Relaxed crystal structures

AgHgPO4 (Fdd2), relaxed in r2SCAN:
{"group": "Fdd2", "cell": {"a": 5.869, "b": 11.789, "c": 11.086}, "sites": [["Ag", "8a", 0, 0, 0], ["Hg", "8a", 0, 0, 0.3898], ["P", "8a", 0, 0, 0.6979], ["O", "16b", 0.088, 0.1805, 0.0271], ["O", "16b", 0.1167, 0.3298, 0.86]]}
